Relaxed structures: Pnma MoO3(100) on Fm-3m PbS(100)

5 cells of MoO3(100) on 4 of PbS(100), with [012] along [011]; the film is strained by +2.0% and −3.6% in the plane and +0.5% along its normal. The learned potential PET-MAD placed the film on the substrate, for up to three pairs of terminations. DFT then relaxed up to 6 Å on each side of the interface, with the rest of the substrate held and the rest of the film rigid, and the same atoms of each slab alone.

The strained slab of Pnma MoO3(100) alone (30 Mo and 90 O atoms), relaxed in r2SCAN+rVV10:
120
Lattice="8.4066 0 0 0 8.4066 0 0 0 33.6" pbc="T T F"
O 3.978 0.27 6.895
O 7.341 1.952 6.895
O 2.296 3.633 6.895
O 5.66 5.315 6.895
O 0.615 6.996 6.895
Mo 4.049 0.308 8.556
Mo 7.412 1.989 8.556
Mo 2.368 3.671 8.556
Mo 5.731 5.352 8.556
Mo 0.687 7.034 8.556
O 5.633 1.059 8.857
O 0.588 2.74 8.857
O 3.951 4.422 8.857
O 7.314 6.104 8.857
O 2.27 7.784 8.857
O 8.088 0.198 9.05
O 3.045 1.88 9.05
O 6.407 3.561 9.05
O 1.364 5.243 9.05
O 4.727 6.924 9.05
O 3.9 0.213 10.982
O 7.263 1.894 10.981
O 2.219 3.575 10.981
O 5.583 5.257 10.982
O 0.538 6.938 10.982
O 1.313 1.038 11.17
O 4.676 2.72 11.171
O 8.039 4.401 11.171
O 2.994 6.083 11.171
O 6.357 7.763 11.171
Mo 7.943 0.092 11.472
Mo 2.899 1.774 11.472
Mo 6.262 3.455 11.472
Mo 1.218 5.136 11.472
Mo 4.58 6.817 11.472
O 8.018 0.134 13.138
O 2.974 1.816 13.138
O 6.337 3.497 13.138
O 1.293 5.178 13.138
O 4.655 6.86 13.138
O 5.494 0.975 13.735
O 0.45 2.656 13.735
O 3.812 4.338 13.735
O 7.175 6.019 13.735
O 2.131 7.7 13.735
Mo 5.411 0.939 15.403
Mo 0.367 2.621 15.403
Mo 3.73 4.302 15.403
Mo 7.092 5.983 15.403
Mo 2.048 7.665 15.403
O 3.814 0.24 15.694
O 7.176 1.921 15.694
O 2.132 3.602 15.694
O 5.495 5.284 15.694
O 0.451 6.965 15.694
O 1.364 1.073 15.901
O 4.726 2.755 15.901
O 8.089 4.436 15.901
O 3.045 6.117 15.901
O 6.408 7.799 15.901
O 5.583 1.07 17.803
O 0.539 2.751 17.803
O 3.902 4.433 17.803
O 7.265 6.114 17.803
O 2.221 7.795 17.803
O 8.172 0.232 18.014
O 3.128 1.913 18.014
O 6.49 3.595 18.014
O 1.446 5.276 18.014
O 4.809 6.957 18.014
Mo 1.54 1.194 18.303
Mo 4.903 2.876 18.303
Mo 8.265 4.557 18.303
Mo 3.221 6.238 18.303
Mo 6.584 7.92 18.303
O 1.463 1.154 19.972
O 4.825 2.835 19.972
O 8.188 4.516 19.972
O 3.144 6.198 19.972
O 6.507 7.879 19.972
O 3.986 0.312 20.574
O 7.349 1.993 20.574
O 2.305 3.674 20.574
O 5.667 5.356 20.574
O 0.623 7.037 20.574
Mo 4.055 0.347 22.242
Mo 7.418 2.029 22.242
Mo 2.374 3.71 22.242
Mo 5.736 5.391 22.242
Mo 0.692 7.073 22.242
O 5.62 1.128 22.544
O 0.576 2.809 22.544
O 3.939 4.491 22.544
O 7.301 6.172 22.544
O 2.257 7.853 22.544
O 8.091 0.262 22.726
O 3.047 1.943 22.726
O 6.41 3.624 22.726
O 1.365 5.306 22.726
O 4.728 6.987 22.726
O 3.909 0.275 24.663
O 7.272 1.956 24.663
O 2.228 3.638 24.663
O 5.591 5.319 24.663
O 0.547 7 24.663
O 1.326 1.102 24.865
O 4.689 2.784 24.865
O 8.052 4.465 24.865
O 3.007 6.146 24.865
O 6.37 7.827 24.865
Mo 7.959 0.165 25.164
Mo 2.915 1.846 25.164
Mo 6.277 3.527 25.164
Mo 1.233 5.209 25.164
Mo 4.596 6.89 25.164
O 8.035 0.201 26.825
O 2.991 1.882 26.825
O 6.353 3.563 26.825
O 1.309 5.245 26.825
O 4.672 6.926 26.825
